Relaxed surfaces of HfTi2C2 (R-3m)

Miller indices refer to the conventional cell with roughly a = 3.1 Å, c = 22.5 Å. A slab's termination, or an adsorbate's site, needn't be the most stable one. Unless it was free, the lattice is the bulk crystal's, which may come from another functional.

A (0001) slab (4 C, 2 Hf and 4 Ti atoms), relaxed in PBEsol:
10
Lattice="3.1409 0 0 -1.5704 2.7201 0 0 0 27.4274" pbc="T T F"
Ti 0 0 7.547
C 1.57 0.907 8.514
Hf 0 1.813 9.967
C 0 0 11.371
Ti 1.57 0.907 12.409
Ti 0 1.813 15.018
C 0 0 16.056
Hf 1.57 0.907 17.46
C 0 1.813 18.913
Ti 0 0 19.88

A (0 1 -1 11) slab (14 C, 7 Hf and 14 Ti atoms), relaxed in PBEsol:
35
Lattice="3.1409 0 0 1.5704 12.4856 0 0 0 26.5634" pbc="T T F"
Ti 3.141 3.169 7.555
C 1.57 4.448 7.758
Hf 3.141 6.019 8.42
C 1.57 7.618 8.875
Ti 1.57 0.869 9.184
C 3.141 2.21 9.388
Ti 3.141 8.815 9.387
Hf 1.57 3.831 10.017
C 3.141 5.403 10.542
Ti 1.57 11.138 10.823
Ti 1.57 6.772 10.89
C 1.57 0.037 11.044
Hf 3.141 1.636 11.647
C 1.57 3.218 12.216
Ti 3.141 8.991 12.405
Ti 3.141 4.581 12.493
C 1.57 10.354 12.721
Hf 3.141 11.934 13.282
C 3.141 1.03 13.843
Ti 1.57 6.802 14.071
Ti 1.57 2.392 14.159
C 3.141 8.166 14.348
Hf 1.57 9.747 14.917
C 3.141 11.346 15.52
Ti 3.141 0.246 15.741
Ti 3.141 4.611 15.673
C 1.57 5.98 16.022
Hf 3.141 7.552 16.546
Ti 1.57 2.568 17.176
C 1.57 9.173 17.175
Ti 3.141 10.514 17.379
C 3.141 3.765 17.688
Hf 1.57 5.365 18.143
C 3.141 6.935 18.805
Ti 1.57 8.214 19.009

A (01-18) slab (12 C, 6 Hf and 12 Ti atoms), relaxed in PBEsol:
30
Lattice="3.1409 0 0 0 10.4418 0 0 0 25.5894" pbc="T T F"
Ti 0 3.687 7.577
C 1.57 5.01 7.552
Hf 0 6.671 7.939
C 1.57 8.333 8.133
Ti 0 9.596 8.46
Ti 1.57 1.728 9.506
C 0 3.123 9.537
Hf 1.57 4.796 9.879
C 0 6.431 10.138
Ti 1.57 7.837 10.257
Ti 0 10.283 11.39
C 1.57 1.243 11.495
Hf 0 2.904 11.83
C 1.57 4.551 12.15
Ti 0 5.943 12.204
Ti 1.57 8.377 13.385
C 0 9.769 13.439
Hf 1.57 0.974 13.759
C 0 2.635 14.094
Ti 1.57 4.036 14.199
Ti 0 6.482 15.332
C 1.57 7.889 15.452
Hf 0 9.524 15.71
C 1.57 0.755 16.053
Ti 0 2.15 16.084
Ti 1.57 4.724 17.129
C 0 5.987 17.456
Hf 1.57 7.649 17.651
Ti 1.57 0.191 18.012
C 0 9.31 18.037
